Relaxed structures: InAs0.5625P0.4375/In0.4375Al0.5625As on InP(001)

Each layer is strained to the substrate's lattice, and an alloy is one quasirandom cell.

A superlattice of the two layers (Al14As39In34P9), relaxed in r2SCAN:
96
Lattice="8.3226 0 0 0 8.3226 0 0 0 35.7517" pbc="T T T"
In 4.17 4.183 0.728
In 8.313 4.194 0.685
In 8.271 8.288 0.733
In 4.21 8.299 0.775
As 2.071 4.174 2.272
As 6.252 4.189 2.283
As 2.071 8.309 2.275
P 6.25 8.292 2.286
In 6.247 2.038 3.765
In 2.073 2.08 3.834
In 6.217 6.281 3.84
In 2.116 6.243 3.877
As 4.186 2.076 5.37
As 8.296 2.075 5.382
P 4.183 6.248 5.367
As 8.311 6.247 5.394
In 4.209 4.21 6.894
In 4.204 8.276 6.903
In 8.281 0.002 6.963
In 8.275 4.159 6.954
As 2.096 4.177 8.45
P 6.225 4.178 8.452
As 2.097 8.307 8.451
P 6.226 8.307 8.453
In 6.205 2.082 9.906
In 2.123 2.076 9.997
In 2.073 6.247 10.046
In 6.245 6.242 9.957
P 4.191 2.073 11.458
As 8.298 2.074 11.492
P 4.186 6.25 11.46
P 8.294 6.251 11.492
In 4.207 0.001 12.942
In 4.175 4.16 12.909
In 8.314 4.209 13.011
In 8.272 8.277 13.04
As 2.127 4.179 14.524
As 6.2 4.168 14.537
As 2.119 8.307 14.512
P 6.197 8.315 14.52
In 6.189 2.032 16.041
In 2.134 2.076 16.071
In 2.185 6.25 16.119
In 6.146 6.29 16.055
As 8.314 2.07 17.545
As 8.302 6.255 17.507
As 4.171 2.065 17.736
P 4.194 6.26 17.717
Al 4.185 4.221 19.008
In 8.288 4.179 19.066
Al 4.178 8.265 19.062
In 8.303 8.306 19.094
As 2.198 4.261 20.445
As 6.11 4.167 20.54
As 2.186 8.226 20.506
As 6.131 8.319 20.582
In 2.143 2.103 21.941
Al 6.183 2.099 21.915
Al 2.13 6.22 21.914
Al 6.193 6.225 21.916
As 8.32 6.141 23.201
As 8.209 2.18 23.306
As 4.163 6.238 23.341
As 4.285 2.081 23.464
Al 4.19 4.194 24.744
Al 8.285 4.194 24.722
Al 4.193 8.288 24.744
In 8.282 8.29 24.731
As 2.084 4.162 26.025
As 2.185 0.002 26.122
As 6.229 4.274 26.142
As 6.125 8.215 26.24
In 2.146 2.109 27.659
In 6.187 2.108 27.657
In 2.143 6.217 27.657
Al 6.193 6.219 27.657
As 8.22 6.234 29.007
As 0.004 2.085 29.129
As 4.28 6.217 29.224
As 4.167 2.098 29.342
In 8.285 4.2 30.637
Al 4.198 8.287 30.624
In 8.281 8.28 30.618
Al 4.195 4.191 30.665
As 2.177 8.201 32.018
As 2.172 4.276 32.057
As 6.14 8.319 32.149
As 6.146 4.162 32.172
In 2.108 2.062 33.479
Al 6.212 2.074 33.515
Al 6.208 6.246 33.512
Al 2.115 6.255 33.503
As 0.001 6.258 34.809
As 8.227 2.065 34.911
As 4.161 6.256 34.888
As 4.257 2.066 34.971
